Trigonal PdAg2F6 from first principles

The starting structure is a guess, made by putting other elements into another crystal's structure, and relaxing or resizing it with learned potentials.

Method
Structure relaxed by PBEsol in our DFT code. Also run on that structure: r2SCAN+SOC (VASP). Relaxed separately: the hybrid HSE06 (our DFT code).

Computing times, on virtual CPUs of a shared AMD EPYC server
Method | k-points | One run
PBEsol (our DFT code) | 7×7×7 | 28 s on 1 CPU
r2SCAN (our DFT code) | 7×7×7 | 25 s on 1 CPU
r2SCAN+SOC (VASP) | 7×7×7 | not given
DD-RSH-CAM+SOC (our DFT code) | 4×4×4 | 3.8 min on 4 CPUs
HSE06 (our DFT code) | 7×7×7 | 43 s on 6 CPUs
HSE06 (VASP) | 6×6×6 | not given
RPA@r2SCAN (VASP) | n/a | not given
PBEsol+DMFT (w2dynamics) | 8×8×8 | not given
One run is the wall time to compute the 9-atom cell from scratch, at fixed geometry with those k-points, plus any analysis of its bands, orbitals and charges, which differs between methods. HSE06 (VASP) takes its exact exchange from every second k-point along each axis. One run of DD-RSH-CAM+SOC (our DFT code) leaves out the run for its permittivity. The RPA's time for a cell covers about twenty starts of its program, on the primitive cell and several k-meshes, which count as one run. DMFT's k-points and times are for primitive cells, which can have fewer atoms, and one run covers its bands and all the iterations of its loop.

Structure
The crystal is trigonal (P-31m). Its primitive cell in JSON:
{"lattice_angstrom": [[5.4363, 0.0, 0.0], [-2.7182, 4.708, 0.0], [0.0, 0.0, 4.9147]], "species": ["F", "F", "F", "F", "F", "F", "Pd", "Ag", "Ag"], "fractional": [[0.7061, 0.0, 0.231], [0.2939, 0.0, 0.769], [0.2939, 0.2939, 0.231], [0.7061, 0.7061, 0.769], [0.0, 0.7061, 0.231], [0.0, 0.2939, 0.769], [0.0, 0.0, 0.0], [0.3333, 0.6667, 0.5], [0.6667, 0.3333, 0.5]]}

Properties
Property | Method and value
Band gap (eV) | PBEsol gives 0.94, HSE06 gives 2.99, r2SCAN+SOC gives 1.10
Formation energy (eV/atom) | PBEsol gives −1.205, HSE06 gives −1.324
Volume per atom (Å³) | PBEsol gives 13.98, HSE06 gives 14.93
Bulk modulus (GPa) | PBEsol gives 79, HSE06 gives 53
Harmonic-mean electron mass (m_e) | PBEsol gives 1.195, HSE06 gives 1.302, r2SCAN+SOC gives 1.297
Harmonic-mean hole mass (m_e) | PBEsol gives 2.75

In PBEsol the gap is indirect; the valence edge is mainly Ag d and F p; the conduction edge is mainly Pd d and F p. Dynamical mean-field theory (PBEsol+DMFT in w2dynamics; U = 5.2 eV and J = 0.7 eV on Pd d; a static U of 12 eV on F p) describes the paramagnet at 600 K. Such results depend on U and J, and some true Mott insulators stay metals. The paramagnet is a semimetal, or has a gap too narrow to survive at this temperature. It has no large unscreened d moment.

Stability
At 0 K, PBEsol finds no imaginary vibration at the zone centre, though local-orbital LDA in the program SIESTA finds a vibration that is very soft or unstable. The RPA's numerical error is about 5 meV per atom in a crystal with a clear gap and 15 in one without, or at times three times that, so it doesn't resolve smaller differences. In RPA@r2SCAN (VASP), at the PBEsol geometry and so with some strain energy, this crystal's formation energy from the elements is −1.208 eV/atom.